Relaxed surfaces of Mg4Ag3Tl (P4/mmm)

Miller indices refer to the conventional cell with roughly a = 3.4 Å, c = 13.4 Å. A slab's termination, or an adsorbate's site, needn't be the most stable one. Unless it was free, the lattice is the bulk crystal's, which may come from another functional.

A (001) slab with Tl beyond the crystal's formula (Ag3Mg4Tl2), relaxed in r2SCAN:
9
Lattice="3.3401 0 0 0 3.3401 0 0 0 28.3704" pbc="T T F"
Tl 1.67 1.67 7.033
Mg 0 0 9.317
Ag 1.67 1.67 10.917
Mg 0 0 12.563
Ag 1.67 1.67 14.185
Mg 0 0 15.808
Ag 1.67 1.67 17.453
Mg 0 0 19.054
Tl 1.67 1.67 21.337

A (001) slab with AgMg2Tl2 beyond the crystal's formula (Ag4Mg6Tl3), relaxed in r2SCAN:
13
Lattice="3.3401 0 0 0 3.3401 0 0 0 34.8196" pbc="T T F"
Tl 1.67 1.67 6.555
Mg 0 0 8.844
Ag 1.67 1.67 10.457
Mg 0 0 12.091
Ag 1.67 1.67 13.708
Mg 0 0 15.338
Tl 1.67 1.67 17.41
Mg 0 0 19.482
Ag 1.67 1.67 21.111
Mg 0 0 22.729
Ag 1.67 1.67 24.363
Mg 0 0 25.975
Tl 1.67 1.67 28.264

A (001) slab with Mg2Tl3 beyond the crystal's formula (Ag3Mg6Tl4), relaxed in r2SCAN:
13
Lattice="3.3401 0 0 0 3.3401 0 0 0 35.8916" pbc="T T F"
Tl 1.67 1.67 6.79
Mg 0 0 9.001
Tl 1.67 1.67 11.011
Mg 0 0 13.064
Ag 1.67 1.67 14.7
Mg 0 0 16.319
Ag 1.67 1.67 17.946
Mg 0 0 19.573
Ag 1.67 1.67 21.191
Mg 0 0 22.827
Tl 1.67 1.67 24.881
Mg 0 0 26.89
Tl 1.67 1.67 29.102
